Relaxed structures: amorphous Sb28Ge14Se58

A learned potential made each cell by melting and quenching, and DFT then relaxed it at 0 K.

A cell of the glass, with its volume free (14 Ge, 28 Sb and 58 Se atoms), relaxed in r2SCAN+rVV10:
100
Lattice="14.4436 0 0 0 14.4436 0 0 0 14.4436" pbc="T T T"
Sb 11.447 10.371 0.073
Sb 4.786 1.268 0.402
Se 2.375 5.18 0.851
Ge 5.771 10.736 0.91
Se 8.259 10.76 1.004
Se 8.267 0.195 1.098
Se 13.956 10.26 1.125
Ge 1.287 2.442 1.178
Se 5.316 8.451 1.243
Se 0.643 14.168 1.398
Se 11.293 12.513 1.775
Se 8.281 3.871 1.9
Se 11.658 1.796 2.166
Ge 8.253 8.308 2.192
Se 3.422 2.155 2.411
Se 10.915 8.328 2.421
Ge 9.329 1.823 2.491
Se 5.471 12.414 2.588
Ge 12.244 4.17 2.828
Sb 8.099 12.672 2.834
Sb 14.155 12.173 2.908
Se 14.238 7.02 3.014
Se 2.13 10.76 3.102
Se 0.146 3.15 3.415
Sb 1.667 5.286 3.371
Sb 5.37 6.045 4.093
Se 7.851 9.664 4.327
Se 7.984 6.019 4.426
Sb 10.912 9.845 4.438
Sb 1.197 8.757 4.495
Se 8.797 1.27 4.726
Se 13.512 10.128 5.049
Se 3.688 13.808 4.974
Se 11.387 4.168 5.216
Se 12.745 0.531 5.355
Sb 5.546 3.384 5.353
Sb 4.724 10.16 5.459
Ge 10.858 1.962 5.733
Se 10.866 7.743 6.014
Sb 1.658 12.589 5.956
Se 4.99 7.532 6.26
Sb 7.803 7.863 6.289
Se 3.173 3.031 6.415
Ge 3.67 0.718 6.945
Se 9.866 12.783 6.909
Sb 12.468 12.944 6.939
Sb 14.156 5.193 7.052
Se 2.723 10.445 7.099
Se 6.559 10.949 7.159
Se 6.745 4.376 7.405
Se 5.717 0.559 8.001
Se 10.208 2.256 7.986
Se 1.771 14.19 8.042
Ge 11.934 8.183 8.144
Se 1.865 6.252 8.192
Se 13.958 9.468 8.237
Sb 14.008 2.527 8.499
Ge 10.086 14.419 8.64
Se 12.309 5.919 8.751
Sb 5.228 3.208 9.196
Sb 5.238 11.614 9.309
Se 12.32 13.931 9.355
Se 8.336 6.625 9.622
Se 10.57 9.482 9.616
Se 1.836 2.766 9.782
Se 4.773 9.047 9.908
Sb 0.577 7.346 10.124
Se 8.39 14.352 10.213
Sb 13.454 10.976 10.474
Se 1.679 11.403 10.536
Se 7.456 2.987 10.649
Se 12.737 3.326 10.632
Sb 7.992 11.761 10.597
Se 4.784 5.564 10.712
Ge 2.513 9.132 10.831
Ge 7.027 5.283 11.109
Ge 9.636 7.859 11.16
Sb 2.975 0.143 11.757
Se 0.339 0.246 11.921
Sb 0.476 3.204 12.033
Se 1.673 5.699 12.012
Se 11.509 6.661 11.998
Se 13.741 9.369 12.481
Se 11.049 12.069 12.474
Se 8.454 9.177 12.656
Se 7.035 12.826 12.738
Se 3.657 2.455 12.784
Sb 5.59 8.374 12.864
Sb 4.959 11.248 12.878
Se 10.21 3.01 13.007
Se 2.878 8.781 13.191
Se 7.586 5.69 13.423
Ge 0.928 11.072 13.531
Sb 7.753 3.096 13.834
Ge 14.052 13.332 13.789
Sb 10.693 5.341 14.072
Se 3.506 13.529 14.13
Sb 11.467 14.097 14.062
Sb 0.431 6.554 14.182
Se 13.229 4.465 14.273

A cell of the glass, with its volume free (14 Ge, 28 Sb and 58 Se atoms), relaxed in r2SCAN+rVV10:
100
Lattice="14.5052 0 0 0 14.5052 0 0 0 14.5052" pbc="T T T"
Se 1.197 5.633 0.145
Se 6.568 11.739 0.365
Se 5.097 1.183 0.508
Ge 10.261 3.706 0.51
Sb 12.028 6.699 0.603
Sb 3.703 5.197 0.726
Ge 12.073 11.281 0.691
Se 1.722 1.704 0.827
Sb 14.062 0.275 0.884
Se 3.199 9.389 1.069
Sb 0.999 12.222 1.069
Sb 4.522 13.179 1.199
Se 8.217 3.132 1.546
Ge 8.604 8.556 1.472
Se 12.178 4.164 1.758
Sb 0.444 6.814 2.325
Ge 3.102 7.339 2.251
Se 13.363 9.975 2.451
Ge 7.347 11.831 2.605
Se 10.51 7.269 2.723
Se 9.272 10.59 2.866
Se 7.397 14.22 2.939
Se 6.836 7.423 3.028
Se 10.99 0.029 3.108
Se 0.091 0.517 3.569
Se 0.499 4.562 3.811
Sb 3.339 2.415 3.937
Se 5.522 11.307 4.145
Se 5.85 3.077 4.282
Sb 11.746 9.17 4.27
Se 3.77 14.395 4.25
Sb 7.982 5.81 4.649
Se 3.464 7.672 4.571
Ge 9.135 14.46 4.571
Ge 12.692 14.225 4.692
Sb 12.816 5.299 5.118
Se 1.998 11.156 5.114
Se 13.725 7.73 5.254
Sb 5.626 8.95 5.396
Se 12.942 11.971 5.48
Se 9.056 2.07 5.609
Sb 1.792 13.661 5.807
Sb 5.463 5.148 5.965
Se 8.974 12.64 6.032
Ge 6.529 13.005 6.14
Se 9.055 7.656 6.25
Se 2.7 2.561 6.433
Sb 1.764 4.969 6.429
Ge 3.483 10.152 6.675
Se 12.471 0.724 6.839
Sb 6.877 1.776 7.031
Se 13.867 4.399 7.317
Ge 12.812 12.998 7.637
Se 3.6 13.918 7.822
Se 7.056 4.229 7.867
Se 2.245 8.451 7.856
Sb 10.294 6.215 8.058
Ge 4.35 7.117 8.145
Se 6.528 11.602 8.196
Ge 4.152 11.628 8.486
Se 11.932 8.228 8.567
Se 0.325 12.285 8.713
Se 11.071 11.877 8.784
Se 8.434 1.087 9.131
Se 0.965 1.834 9.138
Se 2.896 5.29 9.071
Sb 7.681 8.757 9.289
Se 4.669 1.856 9.81
Sb 13.701 6.728 9.824
Sb 1.943 13.964 9.987
Se 11.812 1.21 10.121
Se 8.728 6.471 10.09
Se 5.326 8.132 10.137
Sb 0.904 9.048 10.449
Se 3.302 11.345 10.606
Sb 8.488 12.542 10.635
Ge 6.76 1.283 10.78
Sb 4.636 4.265 10.828
Ge 13.947 1.817 10.913
Sb 12.179 11.772 11.201
Sb 10.988 3.286 11.495
Se 8.053 10.065 11.544
Sb 11.022 9.054 11.574
Se 2.402 7.468 11.828
Se 6.485 13.733 11.926
Se 13.509 3.877 11.997
Se 13.397 7.949 12.159
Se 0.195 0.08 12.386
Se 7.239 2.966 12.406
Se 2.718 3.744 12.491
Se 10.241 12.915 12.531
Sb 2.78 1.113 13.027
Sb 4.164 8.868 13.183
Se 10.75 1.815 13.633
Se 10.018 5.696 13.695
Se 5.267 6.561 13.684
Se 14.155 10.935 13.812
Se 2.869 12.641 13.76
Se 10.853 9.31 14.202
Sb 7.72 1.185 14.314

A cell of the glass, with its volume free (14 Ge, 28 Sb and 58 Se atoms), relaxed in r2SCAN+rVV10:
100
Lattice="14.4556 0 0 0 14.4556 0 0 0 14.4556" pbc="T T T"
Se 11.129 8.717 0.002
Se 4.174 0.054 0.619
Sb 13.316 0.386 0.591
Sb 13.27 10.079 0.619
Se 8.336 5.054 0.789
Sb 5.877 5.935 0.756
Se 7.396 8.623 1.127
Se 1.394 11.935 1.281
Sb 3.636 2.514 1.366
Se 11.631 3.97 1.538
Se 0.502 6.51 1.599
Sb 5.357 10.197 1.825
Ge 8.8 13.358 1.891
Se 10.518 11.721 2.017
Sb 12.398 6.388 2.236
Se 6.469 1.886 2.287
Ge 2.69 13.659 2.278
Se 3.517 8.382 2.401
Se 9.787 0.975 2.553
Se 1.414 1.051 2.931
Sb 7.939 3.945 3.119
Sb 12.152 0.09 3.186
Se 5.667 5.277 3.362
Sb 12.944 2.869 3.517
Se 7.259 12.561 3.473
Sb 1.484 10.859 3.77
Se 3.676 12.326 4.005
Ge 5.895 0.41 4.223
Se 9.661 7.099 4.251
Sb 9.576 11.029 4.403
Se 13.387 6.164 4.611
Se 12.256 9.968 4.602
Sb 1.987 3.288 4.813
Sb 4.362 7.75 4.774
Se 6.38 9.411 4.789
Se 0.234 12.68 5.136
Se 11.14 3.124 5.354
Se 7.554 1.763 5.603
Se 3.908 1.774 5.696
Se 10.109 13.162 5.801
Sb 11.549 7.772 5.937
Sb 7.835 7.585 6.057
Se 0.254 1.958 6.209
Se 2.495 5.425 6.424
Se 3.033 9.438 6.461
Ge 12.824 11.636 6.457
Ge 5.727 3.203 6.706
Sb 0.803 8.126 6.992
Sb 12.947 3.72 7.122
Se 9.362 9.227 7.258
Sb 7.98 12.782 7.261
Se 4.298 13.135 7.666
Sb 1.848 11.892 7.814
Ge 8.282 0.988 7.902
Se 13.97 10.114 8.124
Se 0.535 14.113 8.645
Se 5.871 1.544 8.709
Se 11.691 2.018 8.683
Ge 2.309 5.321 8.775
Se 11.438 5.915 8.818
Sb 2.551 1.379 8.955
Se 8.307 4.454 9.071
Se 6.168 9.929 9.228
Se 1.085 7.25 9.441
Se 9.45 12.177 9.368
Se 4.534 5.751 9.568
Ge 4.711 11.813 9.569
Se 1.115 3.53 9.772
Sb 9.62 7.53 9.899
Se 2.607 11.036 10.228
Sb 10.596 3.857 10.254
Sb 12.982 13.831 10.5
Sb 6.689 3.166 10.638
Ge 7.624 11.289 10.56
Se 11.67 9.015 10.66
Se 6.054 12.977 11.142
Sb 3.901 7.688 11.234
Se 8.499 1.426 11.32
Se 3.44 0.84 11.362
Se 13.972 1.519 11.592
Se 0.04 12.322 11.995
Ge 3.229 3.687 12.216
Se 6.302 7.062 12.17
Se 9.708 6.236 12.265
Se 8.603 10.157 12.393
Ge 11.668 7.529 12.489
Se 10.938 13.214 12.545
Se 13.319 5.804 12.579
Sb 1.406 0.439 13.075
Se 0.372 9.274 13.133
Se 2.771 6.262 13.225
Sb 11.183 1.298 13.293
Ge 6.695 9.12 13.345
Ge 0.537 6.993 13.749
Se 4.659 10.26 13.661
Ge 12.898 12.497 13.828
Se 5.237 3.502 13.895
Sb 8.369 1.568 13.975
Se 1.584 2.979 14.028
Se 7.777 13.495 14.233

A cell of the glass, with its volume free (14 Ge, 28 Sb and 58 Se atoms), relaxed in r2SCAN+rVV10:
100
Lattice="14.404 0 0 0 14.404 0 0 0 14.404" pbc="T T T"
Se 12.848 0.893 0.119
Se 9.676 8.07 0.275
Se 9.394 13.081 0.635
Sb 1.861 0.684 0.836
Se 3.947 4.091 0.946
Se 11.854 4.69 1.044
Se 4.44 0.098 1.172
Ge 11.616 9.141 1.203
Ge 5.428 2.281 1.259
Ge 3.159 8.684 1.637
Se 7.392 5.661 1.72
Ge 12.264 2.49 1.784
Sb 0.584 11.815 1.933
Se 13.581 8.031 1.969
Se 5.435 8.262 2.374
Sb 11.113 13.439 2.537
Se 2.883 10.812 2.623
Se 6.85 11.439 2.565
Se 2.075 6.817 2.676
Se 10.325 1.619 2.8
Se 10.71 10.499 2.952
Sb 12.8 5.851 3.24
Se 1.35 13.92 3.188
Se 13.915 2.587 3.48
Se 5.922 2.709 3.518
Sb 9.102 4.767 3.526
Se 10.491 6.949 3.685
Sb 4.26 6.282 4.019
Sb 7.266 13.567 4
Sb 3.457 1.967 4.057
Sb 5.777 10.117 4.516
Se 9.737 13.257 4.788
Sb 0.206 9.222 4.992
Se 13.318 12.536 4.969
Se 2.446 4.214 5.05
Se 8.134 9.066 5.066
Sb 12.29 1.677 5.336
Se 7.361 5.52 5.369
Sb 11.852 10.326 5.35
Se 11.336 4.049 5.853
Se 3.81 7.836 6.083
Se 14.337 6.973 6.234
Se 6.391 12.443 6.21
Se 3.996 1.178 6.384
Se 7.989 1.852 6.753
Ge 8.631 11.345 6.816
Se 14.14 2.141 7.23
Ge 14.013 12.458 7.247
Ge 7.326 4.031 7.268
Ge 2.172 6.426 7.266
Se 10.829 7.8 7.308
Se 1.055 10.505 7.268
Sb 8.248 7.664 7.368
Sb 3.017 3.535 7.507
Sb 1.072 0.122 8.214
Se 9.213 13.411 8.327
Se 5.303 4.539 8.385
Sb 11.101 3.654 8.466
Se 12.14 11.841 8.565
Se 4.383 10.937 8.841
Ge 7.73 0.714 8.856
Se 8.853 4.952 8.881
Sb 12.401 6.235 8.916
Ge 14.278 8.947 9.034
Se 7.982 9.864 8.959
Se 5.332 0.431 9.337
Se 2.117 7.823 9.317
Sb 11.836 14.234 9.66
Sb 5.682 8.872 9.769
Se 0.418 4.688 10.055
Ge 5.335 12.545 10.269
Se 14.364 14.257 10.493
Se 8.484 1.771 10.816
Se 10.709 9.337 10.892
Se 0.275 10.23 11.146
Se 7.493 12.361 11.179
Sb 10.929 6.305 11.42
Ge 1.335 6.548 11.585
Se 3.785 5.464 11.661
Sb 5.968 1.758 11.815
Sb 14.081 3.038 11.939
Se 11.548 3.684 11.894
Se 11.196 13.103 11.907
Se 3.921 12.656 12.131
Se 7.184 5.48 12.246
Ge 12.754 9.384 12.168
Se 2.843 1.712 12.343
Sb 6.166 9.454 12.585
Se 12.976 7.114 12.838
Sb 9.103 9.95 12.958
Ge 2.867 3.844 13.233
Sb 6.129 13.537 13.217
Sb 10.398 0.589 13.471
Sb 5.18 6.875 13.536
Se 0.696 4.617 13.84
Se 2.843 8.618 13.753
Sb 8.603 4.604 14.109
Se 12.5 10.761 14.096
Se 1.226 12.888 14.055
Se 7.4 2.125 14.352

A cell of the glass, with its volume free (14 Ge, 28 Sb and 58 Se atoms), relaxed in r2SCAN+rVV10:
100
Lattice="14.4039 0 0 0 14.4039 0 0 0 14.4039" pbc="T T T"
Sb 2.977 9.954 0.006
Se 10.949 3.67 0.415
Sb 13.493 3.277 0.565
Ge 3.576 4.993 0.763
Se 1.765 6.572 0.808
Ge 5.671 12.525 1.026
Sb 6.701 8.897 1.219
Ge 4.706 1.416 1.303
Se 5.766 5.667 1.31
Se 11.512 7.158 1.555
Se 2.93 2.919 1.792
Se 0.025 10.118 1.777
Se 11.322 12.003 1.852
Se 10.289 0.875 2.11
Se 6.84 2.303 2.102
Se 3.786 13.834 2.151
Se 4.977 10.531 2.336
Ge 13.063 5.44 2.506
Se 8.758 5.771 2.837
Se 8.956 9.744 2.83
Se 14.152 0.111 3.067
Sb 1.976 7.769 3.155
Sb 12.245 9.86 3.21
Ge 8.291 0.876 3.391
Se 7.359 13.099 3.735
Sb 11.757 13.767 3.758
Sb 6.364 5.277 3.863
Se 11.539 4.368 4.108
Se 3.401 5.857 4.117
Se 14.024 7.135 4.06
Sb 0.931 12.385 4.088
Ge 8.72 7.75 4.152
Se 6.377 7.835 4.509
Ge 9.244 11.652 4.629
Se 0.806 3.358 4.705
Se 13.257 11.257 5.22
Se 8.405 2.336 5.268
Sb 4.963 14.308 5.433
Ge 13.125 3.756 5.715
Se 10.281 7.795 5.866
Sb 4.195 11.538 5.986
Sb 2.041 5.088 6.205
Se 2.4 0.571 6.412
Se 12.528 1.586 6.553
Se 8.001 10.943 6.641
Se 4.042 3.513 6.772
Se 1.544 8.546 6.775
Sb 1.646 12.532 6.94
Sb 9.947 1.059 6.965
Se 7.435 5.261 7.096
Se 4.784 7.694 7.208
Sb 10.061 5.03 7.345
Sb 13.502 7.873 7.404
Se 6.255 0.033 7.681
Se 13.384 5.182 7.692
Sb 10.194 10.507 7.986
Sb 7.361 7.681 8.078
Sb 5.302 12.188 8.609
Ge 2.929 7.925 8.672
Sb 3.237 1.23 8.866
Se 9.516 2.724 8.851
Sb 4.833 4.994 8.879
Se 10.584 12.915 9.035
Se 10.15 6.717 9.36
Ge 0.661 2.15 9.5
Se 2.383 5.876 9.708
Se 3.157 13.22 9.809
Se 13.881 8.243 9.919
Se 13.856 14.337 9.918
Se 3.164 9.793 10.036
Ge 0.716 10.448 10.178
Se 5.63 2.849 10.302
Se 9.111 9.885 10.315
Se 6.523 7.055 10.548
Se 12.272 3.567 10.849
Ge 9.263 12.196 10.851
Sb 8.531 5.44 11.011
Se 7.114 13.204 11.249
Sb 11.352 1.184 11.315
Se 1.589 2.249 11.95
Sb 5.953 10.428 12.112
Sb 14.203 4.448 12.343
Se 12.382 6.565 12.329
Sb 0.531 14.319 12.251
Se 9.01 2.05 12.499
Se 0.836 9.918 12.713
Sb 5.936 3.565 12.762
Se 3.667 4.83 12.805
Se 10.388 12.869 12.802
Se 8.776 6.681 13.297
Se 4.119 12.026 13.256
Se 5.123 1.104 13.37
Se 4.792 8.35 13.437
Se 11.704 9.768 13.461
Sb 8.183 14.281 13.508
Se 12.798 0.82 13.586
Se 7.789 10.603 13.939
Ge 10.888 5.886 14.021
Ge 13.432 8.127 14.142
Sb 13.335 11.548 14.261

A cell of the glass, with its volume free (14 Ge, 28 Sb and 58 Se atoms), relaxed in r2SCAN+rVV10:
100
Lattice="14.4782 0 0 0 14.4782 0 0 0 14.4782" pbc="T T T"
Sb 9.72 4.294 0.148
Sb 4.033 1.67 0.165
Se 1.488 0.965 0.485
Se 7.538 1.618 0.505
Se 13.422 8.037 0.473
Sb 6.378 7.53 0.626
Se 9.679 8.737 0.559
Sb 5.198 13.533 0.601
Se 11.42 2.449 0.787
Se 2.351 9.546 0.922
Sb 1.577 12.062 0.933
Sb 9.073 13.464 1.255
Se 14.248 4.985 1.405
Ge 11.445 7.585 1.72
Se 10.984 11.817 2.135
Se 10.646 5.443 2.332
Ge 1.755 5.95 2.598
Se 3.434 13.005 2.553
Sb 8.659 1.384 2.836
Se 2.815 3.627 2.795
Sb 12.802 13.501 2.757
Se 5.078 8.244 2.895
Se 6.872 4.837 3.043
Se 0.078 11.606 3.364
Sb 8.252 10.195 3.616
Se 6.277 0.797 3.729
Se 11.666 8.483 3.919
Sb 14.219 8.916 3.862
Ge 1.293 2.68 4.271
Ge 6.22 6.761 4.339
Se 1.027 0.335 4.379
Se 6.498 11.94 4.537
Sb 5.57 3.169 4.625
Se 13.509 3.272 4.678
Sb 4.126 10.859 4.726
Se 0.61 6.143 4.898
Se 11.671 14.151 5.043
Se 8.043 8.049 5.208
Se 9.838 11.133 5.457
Ge 13.517 1.057 5.578
Sb 2.622 7.656 5.912
Sb 10.915 5.345 5.995
Se 4.784 6.051 6.078
Se 3.271 12.939 6.076
Se 7.575 3.037 6.335
Se 2.514 3.231 6.355
Se 14.31 9.307 6.445
Ge 8.212 5.473 6.455
Sb 0.095 11.897 7.002
Se 11 2.922 7.05
Sb 7.845 10.9 7.077
Se 4.612 9.638 7.179
Sb 0.782 4.675 7.808
Se 13.857 0.835 7.884
Se 11.901 6.448 8.131
Ge 11.524 14.246 8.178
Se 5.065 1.008 8.335
Sb 2.5 1.306 8.259
Se 2.163 6.826 8.319
Sb 3.957 11.88 8.359
Se 8.447 13.118 8.412
Se 12.469 11.832 8.637
Sb 5.959 3.463 8.726
Se 7.982 5.898 8.852
Se 1.525 11.307 9.089
Sb 11.945 4.028 9.198
Se 9.11 9.532 9.211
Se 8.2 2.194 9.388
Se 2.128 3.395 9.744
Ge 6.826 8.654 10.094
Ge 8.443 11.618 10.237
Se 11.687 0.943 10.478
Sb 9.336 4.369 10.491
Se 6.306 10.963 10.918
Se 0.906 14.12 11.147
Sb 13.22 12.585 11.271
Se 5.362 3.557 11.54
Se 11.372 8.905 11.599
Se 3.504 9.221 11.552
Sb 4.121 1.306 11.757
Sb 3.639 6.604 11.82
Ge 9.884 0.216 11.868
Se 6.3 14.297 11.937
Se 9.875 12.264 12.029
Sb 7.805 1.934 12.071
Se 1.087 6.29 12.231
Se 7.674 7.238 12.193
Se 0.063 10.574 12.351
Se 13.847 3.052 12.48
Ge 9.897 7.623 12.887
Ge 0.104 0.881 13.019
Se 11.267 5.662 12.996
Se 3.502 12.423 13.29
Ge 3.928 10.093 13.721
Sb 12.36 10.118 13.729
Sb 1.229 4.242 13.88
Se 12.956 13.8 14.006
Ge 10.746 0.419 14.179
Se 4.101 6.506 14.379
Se 6.175 10.052 14.444
